Relaxed structures: In0.625Ga0.375As0.6875P0.3125/In0.9375Ga0.0625As0.1875P0.8125 on InP(001)

Each layer is strained to the substrate's lattice, and an alloy is one quasirandom cell.

A superlattice of the two layers (As22Ga11In37P26), relaxed in r2SCAN:
96
Lattice="8.3226 0 0 0 8.3226 0 0 0 35.2034" pbc="T T T"
Ga 8.321 -0.001 0.585
Ga 4.174 4.158 0.644
Ga 8.313 4.152 0.623
In 4.169 8.314 0.68
As 2.07 4.148 1.974
As 6.257 4.147 1.997
As 1.945 0.003 2.063
As 6.384 0.003 2.088
In 2.028 2.105 3.614
In 6.303 2.112 3.64
In 1.995 6.208 3.578
In 6.338 6.2 3.605
As 4.156 6.254 5.027
As 4.155 2.058 5.133
P 0.018 6.141 5.174
As 0.017 2.181 5.293
In 4.118 4.205 6.62
Ga 0.052 4.268 6.623
In 0.005 8.226 6.661
In 4.159 8.266 6.673
P 1.974 4.282 8.035
As 6.35 4.274 8.028
P 2.081 8.205 8.144
P 6.243 8.2 8.141
In 2.028 2.112 9.426
In 6.287 2.067 9.461
Ga 2.084 6.213 9.462
Ga 6.23 6.247 9.502
P 4.148 6.147 10.748
As 4.147 2.185 10.925
As 0.006 6.258 10.888
As 0.008 2.063 11.069
Ga 4.154 4.265 12.221
Ga 0.002 4.208 12.3
In 4.147 8.234 12.251
Ga 0.008 8.276 12.367
As 2.096 4.219 13.626
As 6.222 4.218 13.602
As 2.018 8.286 13.774
As 6.298 8.287 13.752
In 2.104 2.138 15.223
In 6.215 2.145 15.202
In 2.05 6.2 15.337
In 6.267 6.192 15.313
As 8.313 2.116 16.747
As 4.168 2.205 16.842
P 8.311 6.215 16.808
As 4.168 6.131 16.879
In 4.203 0.014 18.292
In 0.001 4.191 18.329
In 8.275 8.302 18.251
Ga 4.161 4.163 18.352
P 2.178 4.167 19.712
P 6.145 4.167 19.698
As 2.067 0.001 19.778
P 6.251 0.001 19.786
In 6.227 2.111 21.213
In 6.222 6.218 21.224
In 2.096 2.138 21.261
In 2.1 6.19 21.274
P 4.177 2.097 22.725
P 8.307 2.109 22.69
P 4.178 6.23 22.74
P 8.307 6.218 22.707
In 4.203 0.006 24.176
In 8.283 0.012 24.157
In 4.168 4.159 24.219
In 8.315 4.153 24.202
As 2.085 0.014 25.697
P 6.239 0.014 25.697
P 2.074 4.151 25.673
P 6.248 4.153 25.675
In 6.259 6.226 27.137
In 2.101 2.138 27.228
In 6.224 2.104 27.179
In 2.062 6.189 27.186
P 8.308 2.08 28.635
P 8.306 6.234 28.637
P 4.179 2.189 28.728
As 4.177 6.133 28.729
In 4.201 0.04 30.126
In 8.311 4.154 30.098
In 8.283 8.32 30.094
Ga 4.175 4.112 30.154
P 2.163 4.145 31.479
P 6.161 4.146 31.498
As 2.074 0.001 31.624
P 6.249 0.002 31.622
In 6.244 2.116 33.043
In 6.238 6.194 33.026
In 2.083 2.161 33.078
In 2.088 6.147 33.06
P 8.314 2.104 34.544
P 4.174 2.178 34.529
P 4.173 6.131 34.523
P 8.315 6.208 34.538
